Relaxed structures: GeH on MoS2

In the stack, the two sheets are strained by up to about 3% to share a cell.

The stack (Ge24H24Mo19S38), relaxed in r2SCAN+rVV10:
105
Lattice="13.8448 0 0 6.9224 11.9899 0 0 0 23.5529" pbc="T T F"
S 12.023 0.211 7.004
S 6.557 0.842 7.002
S 1.092 1.471 7.003
S 9.472 2.103 7.003
S 4.006 2.734 7.003
S 12.386 3.364 7
S 6.921 3.997 7.004
S 15.301 4.627 7
S 9.835 5.258 7
S 4.371 5.89 7.003
S 12.75 6.52 6.996
S 7.284 7.153 7.002
S 15.666 7.781 6.999
S 10.2 8.414 6.997
S 18.581 9.045 7.002
S 13.117 9.677 6.997
S 7.648 10.307 7.003
S 16.03 10.938 7
S 10.564 11.571 6.999
Mo 12.022 8.204 8.547
Mo -0.001 0 8.561
Mo 8.379 0.631 8.557
Mo 2.914 1.262 8.559
Mo 11.293 1.893 8.559
Mo 5.828 2.524 8.56
Mo 14.207 3.155 8.557
Mo 8.743 3.787 8.558
Mo 3.277 4.417 8.559
Mo 11.657 5.048 8.552
Mo 6.192 5.68 8.56
Mo 14.571 6.31 8.551
Mo 9.107 6.943 8.554
Mo 17.487 7.572 8.557
Mo 6.557 8.835 8.559
Mo 14.937 9.464 8.551
Mo 9.472 10.097 8.553
Mo 17.852 10.727 8.558
Mo 12.387 11.359 8.553
S 12.021 0.21 10.118
S 6.558 0.838 10.113
S 1.093 1.473 10.117
S 9.471 2.104 10.116
S 4.007 2.733 10.118
S 12.384 3.369 10.111
S 6.922 3.998 10.118
S 15.297 4.629 10.11
S 9.837 5.263 10.109
S 4.369 5.889 10.116
S 12.747 6.524 10.099
S 7.288 7.154 10.114
S 15.661 7.78 10.106
S 10.204 8.416 10.101
S 18.579 9.043 10.114
S 13.116 9.673 10.1
S 7.653 10.306 10.115
S 16.028 10.935 10.11
S 10.569 11.567 10.109
H 2.614 0.172 12.738
H 9.54 0.172 12.737
H 6.077 2.17 12.736
H 13.001 2.166 12.737
H 2.619 4.166 12.737
H 9.538 4.163 12.738
H 6.077 6.164 12.736
H 13.002 6.162 12.744
H 9.535 8.162 12.742
H 16.465 8.165 12.74
H 6.077 10.162 12.736
H 12.999 10.165 12.744
Ge 2.62 0.171 14.275
Ge 9.544 0.171 14.275
Ge 6.082 2.17 14.274
Ge 13.005 2.168 14.274
Ge 2.623 4.167 14.275
Ge 9.543 4.166 14.275
Ge 6.082 6.165 14.274
Ge 13.006 6.164 14.28
Ge 9.542 8.163 14.278
Ge 16.468 8.164 14.277
Ge 6.082 10.162 14.274
Ge 13.004 10.164 14.279
Ge 0.313 0.17 15.014
Ge 7.236 0.171 15.014
Ge 3.775 2.169 15.014
Ge 10.697 2.169 15.014
Ge 7.236 4.167 15.014
Ge 14.159 4.167 15.014
Ge 3.775 6.165 15.014
Ge 10.697 6.165 15.014
Ge 7.235 8.163 15.014
Ge 14.159 8.164 15.014
Ge 10.697 10.162 15.014
Ge 17.62 10.162 15.014
H 0.309 0.17 16.552
H 7.232 0.171 16.552
H 3.77 2.168 16.552
H 10.693 2.168 16.552
H 7.231 4.167 16.552
H 14.155 4.165 16.552
H 3.771 6.165 16.552
H 10.692 6.164 16.552
H 7.23 8.163 16.552
H 14.154 8.164 16.552
H 10.692 10.162 16.552
H 17.615 10.162 16.552
